Relaxed structures from a DFT study of these cases:
- an In vacancy with added H near the interface of amorphous HfO2 on amorphous In2O3
- an In vacancy near the interface of amorphous HfO2 on amorphous In2O3

They can include metastable forms and reference structures, such as a clean host or a free molecule. Learned potentials proposed many of the starting structures, and made any amorphous part.

A periodic cell (HHf40In51O158, charge -2), relaxed in r2SCAN:
250
Lattice="11 0 0 0 11 0 0 0 26.2338" pbc="T T T"
O 10.854 9.336 0.066
Hf 7.67 8.11 0.248
O 5.886 9.429 0.153
O 9.435 7.013 0.252
Hf 5.533 5.518 0.442
O 0.944 0.645 0.568
In 9.703 0.1 0.677
O 2.535 3.487 0.731
O 3.853 6.487 0.657
O 7.66 0.9 0.758
O 10.913 4.49 0.822
In 1.846 5.572 0.871
O 2.775 9.608 1.123
In 0.671 2.617 1.252
In 5.749 0.33 1.447
O 3.797 1.28 1.628
In 4.478 8.384 1.579
O 8.594 9.388 1.63
O 6.473 7.169 1.702
O 9.777 1.829 2.011
In 7.898 2.939 2.074
In 10.579 8.38 2.055
O 5.651 4.6 2.207
O 8.384 4.953 2.433
In 2.126 0.07 2.508
O 0.734 6.681 2.453
In 4.152 3.176 2.613
O 6.102 1.994 2.779
O 2.605 4.791 2.94
O 5.622 9.904 2.969
O 1.279 1.921 3.187
O 0.391 9.969 3.209
In 10.132 5.475 3.437
O 3.764 7.881 3.421
In 7.591 9.075 3.537
In 6.874 5.918 3.572
O 9.33 7.747 3.715
In 10.195 1.728 4.096
In 2.231 6.669 4.087
O 8.247 2.561 4.342
In 1.88 3.556 4.506
O 10.781 3.732 4.489
O 6.403 7.737 4.581
O 2.743 10.803 4.56
In 6.54 1.256 4.702
O 3.849 2.733 4.696
O 7.921 10.646 4.834
In 4.345 9.289 4.907
O 8.692 5.574 5.137
O 0.394 6.119 5.18
In 0.945 9.912 5.325
O 6.175 5.173 5.439
O 2.24 8.228 5.579
O 10.417 0.549 5.743
O 2.878 5.317 5.675
O 5.089 0.236 5.829
In 9.76 7.249 5.873
In 8.039 3.906 6.11
In 4.577 4.122 6.235
In 3.15 1.099 6.254
O 6.431 2.639 6.377
O 1.433 2.694 6.443
In 6.227 7.051 6.605
O 10.579 9.019 6.647
In 0.245 4.594 6.742
In 8.762 10.231 6.73
O 8.127 8.077 6.936
O 4.653 8.436 6.852
In 2.981 6.987 7.17
O 1.633 10.908 7.32
O 9.663 3.228 7.531
In 0.098 1.475 7.601
O 3.977 2.582 7.621
O 4.652 5.719 7.698
O 10.181 6.167 7.782
In 5.804 1.323 7.854
O 7.165 10.692 8.019
O 1.709 4.977 8.281
O 7.535 5.155 8.392
O 4.294 0.023 8.523
In 0.501 9.427 8.587
O 9.857 10.982 8.558
O 1.856 7.787 8.714
O 6.376 7.535 8.796
In 8.505 7.112 8.856
In 5.524 9.39 8.969
In 2.776 3.449 9.157
O 1.336 1.911 9.421
O 6.924 2.178 9.425
In 8.601 3.779 9.531
In 5.744 5.64 9.519
In 0.579 6.276 9.489
O 10.272 8.062 9.775
In 8.183 0.404 9.95
In 2.863 0.235 9.96
O 4.485 4.088 10.143
O 10.424 4.791 10.495
O 1.257 10.081 10.485
O 3.893 9.157 10.641
O 6.56 10.233 10.624
O 9.333 2.139 10.702
O 8.046 7.21 10.943
In 0.285 2.764 11.14
In 5.632 2.621 11.151
O 3.859 1.411 11.315
O 7.254 4.296 11.301
O 2.14 3.758 11.402
O 5.071 6.448 11.353
H 4.549 9.126 11.359
O 1.613 6.531 11.559
In 9.567 8.39 11.73
In 2.063 8.587 11.714
O 8.913 10.372 11.879
In 3.514 5.259 11.971
O 6.885 1.476 12.322
In 6.832 6.683 12.467
In 8.333 2.993 12.594
In 0.014 5.585 12.71
In 6.842 10.449 12.732
O 0.858 1.435 12.796
In 2.924 2.283 12.996
O 4.639 3.599 13.021
O 10.309 3.694 12.979
O 5.945 8.616 13.147
O 0.274 9.01 13.061
O 9.529 6.961 13.281
In 10.257 10.863 13.421
O 3.193 8.895 13.452
O 9.249 1.609 14.025
O 3.839 5.968 14.029
O 1.696 3.768 14.189
O 7.243 3.56 14.372
O 6.392 6.158 14.448
O 3.614 0.941 14.514
Hf 0.164 2.538 14.613
Hf 4.611 7.985 14.649
O 8.948 9.341 14.575
O 0.69 6.253 14.656
In 2.232 10.322 14.658
Hf 5.386 4.275 14.807
O 6.865 0.296 15.022
Hf 10.45 7.922 15.042
O 0.467 0.403 15.156
Hf 2.367 5.417 15.448
Hf 7.928 2.09 15.641
O 1.222 8.719 15.612
O 9.747 3.514 15.726
O 6.284 8.423 15.794
O 3.623 3.815 15.909
O 3.874 9.651 15.96
Hf 4.921 0.539 16.119
O 9.169 6.428 16.153
O 5.887 2.496 16.284
O 3.378 7.079 16.25
Hf 7.162 6.781 16.436
Hf 8.073 9.938 16.354
O 9.122 0.698 16.574
O 0.96 2.328 16.582
O 5.768 5.271 16.672
O 10.028 9.211 16.872
Hf 9.39 4.655 17.284
O 1.742 4.976 17.337
Hf 2.302 8.445 17.302
Hf 0.101 0.667 17.369
O 6.268 10.652 17.413
O 8.05 3.137 17.508
O 3.667 1.064 17.587
Hf 2.594 3.053 17.637
O 7.824 8.282 17.726
O 1.504 10.306 17.852
Hf 6.259 3.902 18.005
O 0.706 7.41 18.104
O 7.657 5.554 18.242
O 4.415 3.357 18.553
O 10.616 4.379 18.779
Hf 9.947 8.554 18.817
O 8.517 10.273 18.82
O 1.522 1.588 18.945
O 10.101 1.472 19.027
O 3.215 8.958 19.12
Hf 6.595 9.612 19.074
Hf 2.944 0.065 19.349
Hf 1.224 5.758 19.361
O 5.855 7.779 19.37
O 2.141 3.821 19.617
O 3.154 6.213 19.584
O 9.057 7.14 19.9
O 4.986 10.638 19.898
Hf 0.256 2.847 20.124
O 6.147 4.389 20.079
Hf 7.152 6.333 20.227
O 10.526 9.82 20.27
Hf 8.972 0.499 20.432
Hf 4.113 3.566 20.539
Hf 4.031 7.623 20.52
O 7.233 1.703 20.585
O 0.509 7.344 20.643
O 3.668 1.607 20.774
O 7.212 10.14 21.04
O 0.297 4.827 21.185
O 1.954 10.631 21.197
O 9.615 2.396 21.344
O 8.452 5.045 21.274
Hf 5.655 0.671 21.55
O 5.485 6.597 21.502
Hf 7.463 3.401 21.822
Hf 0.864 8.993 21.773
Hf 9.909 6.442 21.867
O 1.096 2.396 22.005
O 3.217 4.614 21.973
O 7.826 7.474 22.024
O 5.406 2.747 22.132
O 2.782 7.976 22.068
O 9.329 0.043 22.39
O 10.026 8.428 22.664
O 4.258 10.845 22.724
Hf 2.476 0.962 22.809
Hf 8.052 9.475 22.889
Hf 1.322 4.351 23.04
O 6.459 4.707 23.178
O 0.675 6.364 23.209
Hf 10.232 1.722 23.316
Hf 6.475 6.725 23.405
O 6.783 0.23 23.497
O 8.226 2.661 23.481
Hf 4.442 4.328 23.647
O 6.144 8.759 23.577
O 0.801 0.481 23.781
O 3.067 2.701 23.774
O 9.256 6.159 23.935
O 1.144 8.886 23.906
O 4.552 6.376 23.963
O 10.812 3.563 24.15
Hf 2.603 7.187 24.082
O 2.544 5.11 24.463
Hf 5.021 10.196 24.547
Hf 10.464 7.761 24.75
O 8.572 8.918 24.804
O 3.11 0.326 24.874
O 3.513 8.821 24.921
O 9.347 1.017 25.048
Hf 7.434 1.727 25.105
O 6.828 6.523 25.447
O 5.479 1.066 25.561
O 4.987 3.895 25.576
In 9.445 4.805 25.575
Hf 1.772 9.987 25.609
O 1.255 7.12 25.718
In 3.603 2.143 25.828
O 7.885 3.509 26.152

A periodic cell (HHf40In51O158, charge +1, net moment 1 μB), relaxed in r2SCAN:
250
Lattice="11 0 0 0 11 0 0 0 26.2338" pbc="T T T"
O 10.813 9.379 0.044
O 5.822 9.491 0.224
Hf 5.41 5.548 0.282
O 9.419 7.079 0.324
Hf 7.658 8.118 0.285
O 3.695 6.491 0.526
O 0.925 0.712 0.584
In 9.709 0.139 0.673
O 7.67 0.856 0.724
O 10.849 4.475 0.732
O 2.502 3.439 0.791
In 1.753 5.512 0.831
O 2.623 9.606 1.104
In 4.291 8.368 1.307
In 5.776 0.363 1.457
In 0.629 2.677 1.476
O 3.813 1.223 1.636
O 6.286 7.232 1.629
O 8.603 9.357 1.713
In 10.597 8.406 2.018
O 9.748 1.781 2.054
In 7.943 2.992 2.088
O 5.467 4.686 2.086
O 0.731 6.713 2.438
In 2.127 0.032 2.532
In 4.109 3.152 2.575
O 8.194 5.013 2.626
O 6.121 2.118 2.754
O 2.654 4.85 2.88
O 0.37 9.95 3.241
O 5.889 10.273 3.249
O 1.381 1.804 3.325
In 10.048 5.583 3.337
O 3.803 8.065 3.306
In 6.519 6.009 3.403
O 10.961 3.787 3.611
In 7.713 9.107 3.631
O 9.359 7.656 3.82
In 2.36 6.71 3.91
In 10.286 1.79 4.123
O 8.307 2.503 4.367
In 1.871 3.725 4.508
In 6.575 1.156 4.601
O 6.351 7.81 4.56
O 2.804 10.659 4.606
O 3.792 2.744 4.69
In 4.586 9.374 4.799
O 7.986 10.612 5.001
O 0.604 6.166 5.286
In 0.904 9.967 5.333
O 6.391 5.224 5.396
O 9.374 5.221 5.485
O 3.112 5.411 5.519
O 1.94 8.036 5.546
O 10.441 0.59 5.765
O 5.162 0.264 5.901
In 9.852 7.267 5.934
In 8.028 3.832 6.039
In 3.206 1.087 6.174
In 4.682 4.125 6.157
O 6.385 2.656 6.318
O 1.109 2.924 6.305
In 6.208 7.081 6.59
O 4.539 8.434 6.75
O 10.58 9.068 6.71
In 0.045 4.651 6.894
O 8.136 8.04 6.913
In 8.751 10.236 6.868
In 2.918 6.883 7.13
O 1.656 0.007 7.301
O 3.907 2.623 7.541
In 0.073 1.521 7.604
O 4.711 5.723 7.635
O 9.563 3.191 7.666
In 5.817 1.375 7.842
O 10.206 6.289 7.909
O 1.753 5.084 8.239
O 7.13 10.686 8.193
O 9.847 0.017 8.612
O 4.289 0.127 8.55
O 7.531 5.263 8.553
In 0.508 9.464 8.618
O 6.322 7.634 8.745
O 1.898 7.847 8.694
In 5.334 9.389 8.798
In 8.488 7.19 8.9
In 2.797 3.527 9.117
O 1.337 1.996 9.383
O 6.903 2.226 9.448
In 5.694 5.755 9.514
In 0.629 6.346 9.54
In 8.601 3.822 9.57
O 10.293 8.108 9.838
In 2.81 0.342 9.937
In 8.17 0.472 10.044
O 4.51 4.133 10.124
O 10.459 4.838 10.531
O 1.252 10.15 10.496
O 3.872 9.165 10.556
O 9.351 2.182 10.729
O 6.484 10.101 10.79
O 7.906 7.433 10.942
In 0.31 2.806 11.143
In 5.623 2.664 11.174
H 4.56 9.18 11.24
O 3.884 1.416 11.316
O 2.176 3.771 11.384
O 5.141 6.454 11.421
O 7.32 4.344 11.452
O 1.636 6.552 11.562
In 2.061 8.614 11.667
In 9.556 8.386 11.769
O 8.919 10.385 11.869
In 3.533 5.279 11.968
O 6.954 1.35 12.118
In 7.015 6.378 12.457
In 8.372 2.905 12.62
In 0.02 5.579 12.71
O 0.879 1.429 12.777
In 2.938 2.275 12.997
O 4.662 3.59 13.013
O 10.323 3.68 13.003
O 0.283 8.962 13.037
In 7.023 10.43 12.995
O 9.441 6.884 13.25
O 6.059 8.563 13.277
O 3.211 8.907 13.403
In 10.348 10.848 13.395
O 9.272 1.541 14.034
O 3.754 5.999 13.994
O 1.713 3.755 14.171
O 7.244 3.403 14.366
O 6.373 6.018 14.423
O 3.653 0.913 14.497
O 9.001 9.374 14.536
Hf 0.182 2.526 14.611
Hf 4.507 7.923 14.594
O 0.666 6.223 14.674
In 2.254 10.314 14.663
Hf 5.411 4.143 14.843
O 6.908 0.262 14.995
Hf 10.433 7.881 15.069
O 0.516 0.41 15.162
Hf 2.363 5.378 15.444
O 6.4 8.429 15.467
O 1.196 8.735 15.63
Hf 7.984 2.025 15.7
O 9.728 3.419 15.757
O 3.626 3.769 15.894
O 3.882 9.598 15.964
Hf 4.914 0.527 16.143
O 9.101 6.293 16.087
O 3.401 7.055 16.238
O 5.9 2.441 16.291
Hf 7.144 6.675 16.344
Hf 8.083 9.855 16.369
O 9.182 0.587 16.6
O 0.992 2.363 16.571
O 5.765 5.192 16.669
O 9.843 8.799 16.893
Hf 9.373 4.61 17.303
Hf 2.352 8.452 17.301
Hf 0.143 0.734 17.403
O 1.8 4.959 17.351
O 6.316 10.695 17.383
O 3.603 0.99 17.557
Hf 2.617 3.036 17.65
O 8.054 3.074 17.553
O 7.337 8.256 17.561
Hf 6.279 3.865 18.048
O 1.329 10.209 17.961
O 0.82 7.358 18.092
O 7.656 5.531 18.228
O 4.444 3.27 18.56
O 10.643 4.371 18.759
O 8.568 10.09 18.8
O 1.519 1.576 18.939
O 10.085 1.467 19.02
Hf 10.198 8.537 18.953
O 3.236 8.946 19.128
Hf 6.577 9.608 19.065
Hf 1.276 5.728 19.35
Hf 2.933 0.042 19.397
O 5.838 7.823 19.535
O 2.159 3.796 19.616
O 3.196 6.179 19.631
O 9.037 7.212 19.824
O 4.988 10.689 19.859
Hf 0.244 2.846 20.131
O 6.14 4.409 20.079
Hf 7.146 6.353 20.237
Hf 8.967 0.454 20.42
O 10.55 9.893 20.389
Hf 4.117 3.566 20.539
O 7.234 1.71 20.565
O 0.472 7.428 20.588
Hf 4.03 7.596 20.602
O 3.643 1.603 20.796
O 7.211 10.153 21.021
O 0.312 4.855 21.149
O 1.987 10.595 21.218
O 9.605 2.388 21.329
O 8.464 5.064 21.26
Hf 5.66 0.681 21.533
O 5.467 6.54 21.577
Hf 7.484 3.4 21.813
Hf 9.903 6.467 21.873
Hf 0.88 9.003 21.86
O 1.091 2.391 21.99
O 3.218 4.615 21.969
O 7.827 7.48 22.005
O 5.411 2.754 22.112
O 2.771 7.943 22.147
O 9.279 0.061 22.394
O 10.011 8.443 22.7
O 4.265 10.834 22.707
Hf 2.498 0.98 22.795
Hf 8.025 9.484 22.901
Hf 1.322 4.368 23.009
O 6.486 4.685 23.2
O 0.637 6.371 23.185
Hf 10.226 1.705 23.3
Hf 6.527 6.702 23.433
O 6.771 0.221 23.492
O 8.231 2.67 23.483
Hf 4.452 4.311 23.621
O 6.125 8.739 23.596
O 0.808 0.447 23.757
O 3.062 2.704 23.767
O 9.197 6.175 23.933
O 1.138 8.868 23.96
O 10.792 3.57 24.078
O 4.614 6.324 24.122
Hf 2.605 7.183 24.181
O 2.529 5.105 24.448
Hf 5.019 10.222 24.535
O 3.117 0.337 24.842
Hf 10.424 7.764 24.785
O 8.512 8.916 24.826
O 9.35 1.021 25.028
O 3.512 8.826 25.008
Hf 7.426 1.723 25.105
In 9.445 4.699 25.438
O 5.471 1.079 25.546
O 6.873 6.513 25.475
O 4.953 3.844 25.551
Hf 1.696 10.095 25.575
O 1.167 7.063 25.713
In 3.562 2.133 25.836
O 7.895 3.487 26.175

A periodic cell (HHf40In51O158, charge -1, net moment 1 μB), relaxed in r2SCAN:
250
Lattice="11 0 0 0 11 0 0 0 26.2338" pbc="T T T"
O 10.796 9.358 0.047
O 5.804 9.476 0.214
Hf 5.389 5.551 0.283
O 9.388 7.02 0.258
Hf 7.645 8.091 0.281
O 3.674 6.504 0.468
O 0.906 0.722 0.551
In 9.698 0.12 0.656
O 7.654 0.749 0.66
O 10.87 4.465 0.659
O 2.503 3.446 0.812
In 1.734 5.537 0.886
O 2.608 9.62 1.084
In 4.274 8.367 1.304
In 5.771 0.355 1.471
In 0.586 2.691 1.476
O 3.817 1.232 1.622
O 6.265 7.2 1.595
O 8.586 9.295 1.715
O 9.701 1.739 2.044
O 5.439 4.677 2.079
In 10.586 8.428 2.064
In 7.954 3.03 2.154
O 0.699 6.74 2.431
In 2.115 0.063 2.503
In 4.052 3.17 2.581
O 8.189 5.053 2.644
O 6.128 2.115 2.74
O 2.632 4.928 2.88
O 0.358 9.996 3.234
O 1.377 1.833 3.289
O 3.798 8.051 3.274
O 5.857 10.263 3.26
In 6.476 5.994 3.416
O 10.885 3.736 3.495
In 10.038 5.586 3.461
In 7.689 9.098 3.646
O 9.396 7.692 3.862
In 2.28 6.796 3.991
In 10.281 1.752 4.115
O 8.302 2.5 4.391
In 1.783 3.857 4.489
O 6.369 7.779 4.53
O 2.799 10.776 4.539
In 6.555 1.143 4.601
O 3.728 2.842 4.681
In 4.454 9.365 4.833
O 8.004 10.628 4.97
O 0.573 5.935 5.146
In 0.967 9.974 5.336
O 6.337 5.224 5.409
O 3.121 5.489 5.547
O 2.14 8.236 5.526
O 9.26 5.233 5.557
O 10.46 0.564 5.767
O 5.098 0.309 5.875
In 9.943 7.238 5.941
In 3.151 1.201 6.094
In 7.969 3.827 6.092
O 1.107 2.885 6.243
In 4.637 4.168 6.194
O 6.338 2.652 6.319
In 6.247 7.112 6.589
O 4.629 8.431 6.722
O 10.637 9.049 6.706
In 8.797 10.215 6.828
In 0.039 4.626 6.879
O 8.196 8.028 6.9
In 2.989 7.023 7.096
O 1.698 0.047 7.325
In 0.088 1.514 7.608
O 3.889 2.617 7.562
O 9.586 3.164 7.688
O 4.702 5.745 7.679
In 5.793 1.321 7.814
O 10.252 6.29 7.905
O 7.19 10.709 8.112
O 1.718 5.025 8.25
O 7.547 5.226 8.526
O 4.365 0.037 8.598
In 0.527 9.452 8.621
O 9.886 10.993 8.605
O 1.923 7.84 8.708
O 6.38 7.626 8.759
In 8.525 7.158 8.888
In 2.8 3.527 9.146
In 5.556 9.441 9.127
O 1.331 1.997 9.399
O 6.901 2.216 9.435
In 5.718 5.751 9.514
In 0.661 6.327 9.536
In 8.59 3.792 9.579
In 2.823 0.335 9.865
O 10.322 8.101 9.853
In 8.189 0.438 9.994
O 4.518 4.135 10.152
O 10.466 4.83 10.545
O 1.28 10.154 10.486
O 3.91 9.147 10.673
O 9.331 2.165 10.756
O 6.581 10.27 10.757
O 7.994 7.302 10.939
In 5.621 2.615 11.146
In 0.3 2.793 11.147
O 3.846 1.432 11.284
O 2.163 3.778 11.41
O 5.156 6.458 11.426
H 4.522 9.171 11.425
O 7.329 4.359 11.45
O 1.654 6.548 11.564
In 2.053 8.616 11.668
In 9.535 8.405 11.771
O 8.948 10.41 11.91
In 3.55 5.273 11.962
O 6.88 1.523 12.349
In 7.026 6.351 12.45
In 8.374 2.954 12.653
In 0.021 5.591 12.685
O 0.875 1.43 12.797
In 6.923 10.501 12.835
In 2.939 2.269 12.983
O 4.658 3.591 13.03
O 10.336 3.693 13.025
O 0.304 8.969 13.045
O 9.467 6.903 13.274
O 6.047 8.597 13.271
O 3.211 8.874 13.421
In 10.329 10.843 13.426
O 3.751 5.986 13.998
O 9.283 1.564 14.06
O 1.73 3.739 14.194
O 7.301 3.512 14.448
O 6.335 6.061 14.418
O 3.65 0.894 14.484
Hf 0.193 2.521 14.618
Hf 4.529 7.901 14.587
O 9.043 9.351 14.569
In 2.25 10.295 14.649
O 0.677 6.21 14.669
Hf 5.412 4.149 14.837
O 6.916 0.248 14.989
Hf 10.442 7.868 15.077
O 0.518 0.396 15.179
Hf 2.365 5.368 15.439
O 6.409 8.435 15.464
O 1.205 8.726 15.642
Hf 7.977 2.011 15.684
O 9.761 3.41 15.789
O 3.636 3.765 15.912
O 3.883 9.588 15.97
Hf 4.923 0.51 16.12
O 9.101 6.287 16.091
O 3.412 7.043 16.245
O 5.891 2.432 16.27
Hf 7.145 6.679 16.339
Hf 8.081 9.846 16.347
O 9.178 0.581 16.607
O 1.009 2.341 16.578
O 5.761 5.201 16.67
O 9.851 8.795 16.914
Hf 9.367 4.601 17.304
Hf 2.369 8.444 17.293
Hf 0.142 0.717 17.398
O 1.798 4.948 17.351
O 6.312 10.688 17.384
O 3.608 0.974 17.549
Hf 2.625 3.025 17.641
O 8.043 3.064 17.551
O 7.346 8.251 17.563
Hf 6.273 3.861 18.035
O 1.327 10.195 17.974
O 0.83 7.349 18.09
O 7.648 5.527 18.227
O 4.451 3.244 18.561
O 10.64 4.364 18.758
O 8.569 10.086 18.812
O 1.522 1.563 18.944
O 10.087 1.46 19.019
Hf 10.21 8.534 18.953
O 3.241 8.939 19.128
Hf 6.582 9.604 19.058
Hf 1.278 5.72 19.34
Hf 2.937 0.035 19.39
O 5.835 7.82 19.528
O 2.163 3.788 19.607
O 3.198 6.176 19.625
O 9.044 7.203 19.817
O 4.989 10.681 19.86
Hf 0.247 2.838 20.123
O 6.136 4.401 20.069
Hf 7.143 6.348 20.223
Hf 8.967 0.448 20.418
O 10.552 9.893 20.394
Hf 4.12 3.551 20.535
O 7.232 1.702 20.561
O 0.478 7.428 20.583
Hf 4.027 7.59 20.602
O 3.639 1.592 20.795
O 7.206 10.149 21.02
O 0.314 4.854 21.138
O 8.459 5.059 21.246
O 1.991 10.584 21.216
O 9.601 2.389 21.322
Hf 5.662 0.669 21.536
O 5.467 6.531 21.562
Hf 7.482 3.393 21.805
Hf 9.895 6.465 21.861
Hf 0.882 8.997 21.862
O 1.091 2.388 21.98
O 3.214 4.603 21.953
O 7.819 7.483 21.985
O 5.409 2.743 22.105
O 2.768 7.932 22.147
O 9.27 0.06 22.392
O 10.004 8.441 22.691
O 4.259 10.829 22.706
Hf 2.495 0.976 22.792
Hf 8.018 9.481 22.9
Hf 1.311 4.368 23.002
O 6.478 4.679 23.181
O 0.618 6.367 23.183
Hf 10.216 1.71 23.298
Hf 6.531 6.695 23.422
O 6.763 0.212 23.485
O 8.214 2.659 23.475
Hf 4.444 4.311 23.613
O 6.119 8.732 23.588
O 0.799 0.443 23.741
O 3.056 2.701 23.762
O 9.164 6.168 23.894
O 10.769 3.581 24.049
O 1.131 8.864 23.957
O 4.611 6.324 24.096
Hf 2.603 7.178 24.198
O 2.531 5.1 24.422
Hf 5.015 10.22 24.54
O 3.107 0.34 24.837
Hf 10.413 7.749 24.777
O 8.502 8.908 24.819
O 9.354 1.033 25.02
O 3.505 8.832 24.993
Hf 7.417 1.723 25.119
In 9.414 4.731 25.45
O 5.459 1.082 25.536
O 4.952 3.843 25.535
O 6.862 6.484 25.456
Hf 1.678 10.102 25.569
O 1.155 7.052 25.704
In 3.553 2.14 25.841
O 7.899 3.463 26.204

A periodic cell (HHf40In51O158), relaxed in r2SCAN:
250
Lattice="11 0 0 0 11 0 0 0 26.2338" pbc="T T T"
O 10.787 9.374 0.021
O 5.802 9.479 0.215
Hf 5.4 5.543 0.297
O 9.397 7.056 0.286
Hf 7.63 8.101 0.29
O 0.908 0.731 0.539
O 3.679 6.491 0.459
O 10.877 4.465 0.64
In 9.698 0.124 0.669
O 7.652 0.76 0.669
O 2.511 3.443 0.81
In 1.739 5.532 0.877
O 2.606 9.626 1.069
In 4.261 8.36 1.282
In 5.777 0.351 1.483
In 0.59 2.696 1.473
O 3.825 1.226 1.625
O 6.256 7.192 1.592
O 8.573 9.303 1.724
O 9.704 1.744 2.047
In 10.57 8.389 2.012
O 5.445 4.667 2.089
In 7.952 3.024 2.16
O 0.704 6.724 2.429
In 2.111 0.068 2.484
In 4.051 3.164 2.591
O 8.19 5.046 2.655
O 6.126 2.114 2.759
O 2.644 4.923 2.874
O 0.33 9.995 3.152
O 1.394 1.838 3.282
O 3.787 8.071 3.259
O 5.879 10.283 3.291
In 6.479 5.988 3.425
O 10.889 3.735 3.478
In 10.037 5.584 3.473
In 7.722 9.107 3.674
O 9.431 7.705 3.878
In 2.29 6.787 3.976
In 10.297 1.763 4.115
O 8.307 2.484 4.404
In 1.78 3.879 4.493
O 6.405 7.77 4.521
In 6.548 1.137 4.62
O 2.748 10.757 4.56
O 3.725 2.84 4.699
In 4.457 9.377 4.807
O 8.001 10.629 5.029
O 0.576 5.888 5.148
In 0.894 9.91 5.228
O 6.322 5.213 5.426
O 3.133 5.475 5.54
O 2.038 8.197 5.507
O 9.246 5.234 5.56
O 10.539 0.546 5.742
O 5.06 0.305 5.891
In 9.953 7.23 5.957
In 3.104 1.221 6.065
In 7.951 3.82 6.078
O 1.108 2.878 6.236
In 4.635 4.148 6.227
O 6.331 2.625 6.355
In 6.23 7.116 6.59
O 4.571 8.353 6.616
O 10.627 9.064 6.711
In 0.024 4.62 6.881
O 8.191 8.012 6.909
In 8.772 10.177 6.88
In 2.96 7.001 7.079
O 1.756 0.13 7.517
In 0.06 1.53 7.593
O 3.868 2.566 7.617
O 9.559 3.162 7.673
O 4.676 5.714 7.718
In 5.78 1.238 7.818
O 10.234 6.283 7.916
O 1.711 5.057 8.225
O 7.204 10.661 8.209
O 9.901 0.005 8.612
O 7.54 5.244 8.554
In 0.537 9.457 8.62
O 1.885 7.837 8.667
O 4.437 10.958 8.732
O 6.36 7.637 8.759
In 8.513 7.169 8.903
In 2.809 3.603 9.151
O 1.246 2.14 9.372
O 6.887 2.2 9.442
In 5.576 9.408 9.395
In 5.723 5.774 9.539
In 0.655 6.346 9.532
In 2.7 0.505 9.601
In 8.572 3.785 9.561
O 10.312 8.124 9.852
In 8.216 0.45 10.006
O 4.522 4.18 10.197
O 1.403 10.162 10.458
O 10.453 4.878 10.562
O 4.04 8.591 10.67
O 9.32 2.192 10.764
O 6.636 10.308 10.916
O 7.939 7.407 10.958
In 5.577 2.563 11.111
H 4.553 7.88 11.133
O 3.764 1.458 11.166
In 0.28 2.855 11.153
O 2.155 3.806 11.415
O 7.379 4.386 11.44
O 5.238 6.447 11.542
O 1.674 6.559 11.566
In 2.139 8.63 11.622
In 9.543 8.446 11.765
O 9.018 10.473 11.908
In 3.563 5.265 11.979
O 6.839 1.614 12.413
In 7.191 6.262 12.481
In 8.381 2.982 12.658
In 0.033 5.626 12.671
O 0.865 1.465 12.784
In 2.929 2.243 12.931
In 7.041 10.621 12.925
O 4.638 3.574 13.036
O 10.335 3.73 13.038
O 0.318 8.957 13.032
O 9.414 6.9 13.254
O 3.226 8.823 13.44
In 10.402 10.871 13.41
O 6.229 8.685 13.724
O 3.718 5.954 14.023
O 9.287 1.58 14.058
O 1.729 3.743 14.193
O 3.667 0.877 14.449
O 6.297 6.12 14.416
O 7.317 3.597 14.465
Hf 0.193 2.539 14.62
Hf 4.429 7.828 14.635
O 9.071 9.411 14.56
O 0.66 6.233 14.659
In 2.279 10.289 14.661
Hf 5.385 4.154 14.836
O 6.96 0.297 15.001
Hf 10.444 7.899 15.065
O 0.554 0.416 15.173
O 6.487 8.552 15.194
Hf 2.315 5.338 15.449
O 1.202 8.745 15.648
Hf 7.992 2.073 15.681
O 9.765 3.436 15.795
O 3.624 3.768 15.926
O 3.902 9.57 15.987
Hf 4.918 0.538 16.123
O 9.106 6.295 16.074
O 5.887 2.462 16.24
Hf 7.162 6.671 16.303
O 3.375 7.037 16.252
Hf 8.128 9.921 16.355
O 9.21 0.637 16.612
O 1.007 2.368 16.58
O 5.74 5.23 16.654
O 9.828 8.779 16.903
Hf 9.37 4.622 17.315
Hf 2.347 8.456 17.324
Hf 0.161 0.745 17.409
O 1.772 4.951 17.359
O 7.177 8.312 17.378
O 6.324 10.758 17.371
O 3.593 0.984 17.529
O 8.036 3.093 17.556
Hf 2.623 3.034 17.657
Hf 6.262 3.892 18.025
O 1.318 10.197 17.983
O 0.821 7.354 18.095
O 7.638 5.566 18.184
O 4.457 3.241 18.562
O 10.632 4.373 18.773
O 8.549 10.066 18.763
O 1.526 1.575 18.945
O 10.091 1.46 19.024
Hf 10.207 8.538 18.954
Hf 6.555 9.619 19.026
O 3.25 8.957 19.126
Hf 2.936 0.047 19.404
Hf 1.274 5.723 19.357
O 5.849 7.826 19.5
O 2.167 3.798 19.614
O 3.19 6.204 19.611
O 9.006 7.231 19.777
O 4.992 10.699 19.845
Hf 0.242 2.843 20.135
O 6.141 4.418 20.055
Hf 7.138 6.36 20.235
Hf 8.958 0.446 20.411
O 10.531 9.897 20.39
Hf 4.129 3.552 20.541
O 7.233 1.705 20.558
O 0.452 7.428 20.584
Hf 4.033 7.603 20.6
O 3.635 1.595 20.796
O 7.21 10.143 20.992
O 0.318 4.852 21.146
O 8.473 5.059 21.228
O 1.981 10.588 21.205
O 9.596 2.386 21.323
Hf 5.671 0.671 21.54
O 5.469 6.554 21.553
Hf 7.492 3.397 21.802
O 3.223 4.611 21.948
Hf 9.895 6.46 21.879
Hf 0.875 9.001 21.865
O 1.092 2.387 21.977
O 7.826 7.47 21.99
O 5.415 2.744 22.098
O 2.757 7.936 22.131
O 9.259 0.061 22.383
O 10.001 8.441 22.694
O 4.255 10.826 22.693
Hf 2.497 0.98 22.79
Hf 8.014 9.479 22.893
Hf 1.319 4.36 23.006
O 6.478 4.694 23.158
O 0.62 6.363 23.183
Hf 10.211 1.701 23.301
Hf 6.526 6.704 23.434
O 6.757 0.215 23.464
O 8.213 2.669 23.48
Hf 4.448 4.317 23.615
O 6.11 8.739 23.57
O 0.796 0.434 23.728
O 3.051 2.708 23.756
O 9.174 6.163 23.907
O 10.773 3.571 24.043
O 1.13 8.862 23.95
O 4.607 6.331 24.08
Hf 2.598 7.18 24.194
O 2.534 5.102 24.424
Hf 5.009 10.223 24.533
O 3.107 0.345 24.826
Hf 10.409 7.756 24.784
O 8.48 8.895 24.809
O 9.347 1.026 25.019
O 3.505 8.833 24.986
Hf 7.414 1.727 25.124
In 9.42 4.704 25.435
O 5.461 1.077 25.53
O 4.964 3.841 25.529
O 6.865 6.483 25.459
Hf 1.672 10.111 25.559
O 1.156 7.061 25.706
In 3.56 2.14 25.84
O 7.897 3.463 26.207
